Relaxed crystal structures

MgAg2 (Cmcm), relaxed in r2SCAN:
{"group": "Cmcm", "cell": {"a": 8.894, "b": 4.966, "c": 4.803}, "sites": [["Mg", "4c", 0, 0.2001, 0.25], ["Ag", "8g", 0.1662, 0.689, 0.25]]}

MgAg7 (P4/mmm), relaxed in r2SCAN:
{"group": "P4/mmm", "cell": {"a": 2.964, "c": 15.896}, "sites": [["Mg", "1a", 0, 0, 0], ["Ag", "2h", 0.5, 0.5, 0.1244], ["Ag", "2g", 0, 0, 0.2504], ["Ag", "2h", 0.5, 0.5, 0.3751], ["Ag", "1b", 0, 0, 0.5]]}

MgAg7 (R-3m), relaxed in r2SCAN:
{"group": "R-3m", "cell": {"a": 2.941, "c": 56.209}, "sites": [["Mg", "3a", 0, 0, 0], ["Ag", "6c", 0, 0, 0.125], ["Ag", "6c", 0, 0, 0.25], ["Ag", "6c", 0, 0, 0.3746], ["Ag", "3b", 0, 0, 0.5]]}

MgAg5 (P-3m1), relaxed in PBE:
{"group": "P-3m1", "cell": {"a": 2.989, "c": 14.096}, "sites": [["Mg", "1a", 0, 0, 0], ["Ag", "2d", "1/3", "2/3", 0.1641], ["Ag", "2d", "2/3", "1/3", 0.3329], ["Ag", "1b", 0, 0, 0.5]]}

MgAg7 (P-6m2), relaxed in r2SCAN:
{"group": "P-6m2", "cell": {"a": 5.795, "c": 4.781}, "sites": [["Mg", "1a", 0, 0, 0], ["Ag", "3j", 0.5002, 0.4998, 0], ["Ag", "1d", "1/3", "2/3", 0.5], ["Ag", "3k", 0.8334, 0.1666, 0.5]]}

MgAg3 (Imma), relaxed in r2SCAN:
{"group": "Imma", "cell": {"a": 4.067, "b": 4.127, "c": 16.736}, "sites": [["Mg", "4e", 0, 0.25, 0.0684], ["Ag", "4e", 0, 0.25, 0.3122], ["Ag", "4e", 0, 0.25, 0.5611], ["Ag", "4e", 0, 0.25, 0.8119]]}

MgAg2 (Cmcm), relaxed in r2SCAN:
{"group": "Cmcm", "cell": {"a": 3.989, "b": 12.577, "c": 4.218}, "sites": [["Mg", "4c", 0, 0.091, 0.25], ["Ag", "4c", 0, 0.4199, 0.25], ["Ag", "4c", 0, 0.7508, 0.25]]}

MgAg7 (I4/mmm), relaxed in r2SCAN:
{"group": "I4/mmm", "cell": {"a": 4.116, "c": 16.387}, "sites": [["Mg", "2a", 0, 0, 0], ["Ag", "2b", 0, 0, 0.5], ["Ag", "8g", 0, 0.5, 0.125], ["Ag", "4e", 0, 0, 0.2505]]}

MgAg3 (Pm-3m), relaxed in PBE:
{"group": "Pm-3m", "cell": {"a": 4.161}, "sites": [["Mg", "1a", 0, 0, 0], ["Ag", "3c", 0, 0.5, 0.5]]}

MgAg (I41/amd), relaxed in r2SCAN:
{"group": "I4_1/amd", "origin": 1, "cell": {"a": 4.022, "c": 8.915}, "sites": [["Mg", "4a", 0, 0, 0], ["Ag", "4b", 0, 0, 0.5]]}

MgAg (Pm-3m), relaxed in PBE:
{"group": "Pm-3m", "cell": {"a": 3.335}, "sites": [["Mg", "1a", 0, 0, 0], ["Ag", "1b", 0.5, 0.5, 0.5]]}
